Relaxed point defects in Tb5Ni2Tl (I4/mcm)

Each is one defect in a periodic cell, named by the atoms that it adds and removes. Nearby atoms may have rearranged, and its site needn't be the most stable one. Unless it was free, the lattice is the bulk crystal's, which may come from another functional.

One interstitial H atom (HNi4Tb10Tl2), relaxed in r2SCAN with the lattice free:
17
Lattice="-7.7045 0 0 -7.7045 -7.7045 -0.0001 19.2613 19.2611 6.6448" pbc="T T T"
Ni -10.45 -6.73 0.02
Ni -4.702 -0.982 0.02
Tb -1.077 2.643 1.749
Tb 1.334 5.054 1.749
Tb -2.502 -1.226 1.836
Tb -4.946 1.218 1.836
Tl -3.724 3.849 3.322
Tl 0.128 7.701 3.322
H 3.98 7.701 3.322
Tb 2.758 6.479 4.807
Tb 5.203 8.923 4.807
Tb 9.038 10.348 4.895
Tb 6.627 12.758 4.895
Ni 12.663 14.427 6.623
Tb 7.833 15.405 6.644
Ni 10.707 16.383 6.623
Tb 11.685 19.257 6.644
